Relaxed point defects in PtTe2 (P-3m1)

Each is one defect in a periodic cell, named by the atoms that it adds and removes. Nearby atoms may have rearranged, and its site needn't be the most stable one. Unless it was free, the lattice is the bulk crystal's, which may come from another functional.

One Te vacancy (Pt18Te35), relaxed in r2SCAN+rVV10:
53
Lattice="12.1235 0 0 -6.0618 10.4993 0 24.247 13.999 10.6028" pbc="T T T"
Pt 0 6.992 0.008
Pt -2.027 10.503 0.008
Pt 2.027 10.503 0.008
Te 4.015 2.354 1.338
Te 8.109 2.354 1.338
Te 2.025 5.8 1.338
Te 6.062 5.833 1.35
Te 10.098 5.8 1.338
Te 4.072 9.345 1.338
Te 8.051 9.345 1.338
Te 0 9.333 1.363
Te 10.107 8.168 3.946
Te 14.14 8.168 3.946
Te 8.054 11.682 3.926
Te 12.124 11.662 3.946
Te 16.193 11.682 3.926
Te 6.062 15.133 3.926
Te 18.185 8.164 3.951
Te 10.105 15.167 3.951
Te 14.142 15.167 3.951
Pt 10.084 10.51 5.29
Pt 14.163 10.51 5.29
Pt 18.185 10.501 5.317
Pt 12.124 13.995 5.309
Pt 16.166 13.998 5.317
Pt 20.204 13.998 5.317
Pt 6.062 17.477 5.29
Pt 10.1 17.501 5.309
Pt 14.147 17.501 5.309
Te 16.154 9.337 6.658
Te 20.217 9.337 6.658
Te 24.247 9.333 6.68
Te 14.143 12.821 6.658
Te 18.185 12.832 6.674
Te 22.228 12.821 6.658
Te 12.124 16.332 6.677
Te 16.174 16.339 6.658
Te 20.196 16.339 6.658
Te 30.309 15.157 9.247
Te 20.159 18.692 9.175
Te 28.335 18.692 9.175
Te 18.185 22.111 9.175
Te 22.234 22.169 9.247
Te 26.26 22.169 9.247
Te 22.286 15.2 9.332
Te 26.208 15.2 9.332
Te 24.247 18.597 9.332
Pt 22.185 17.523 10.571
Pt 26.309 17.523 10.571
Pt 30.309 17.513 10.572
Pt 20.193 20.991 10.572
Pt 28.301 20.991 10.572
Pt 18.185 24.45 10.571
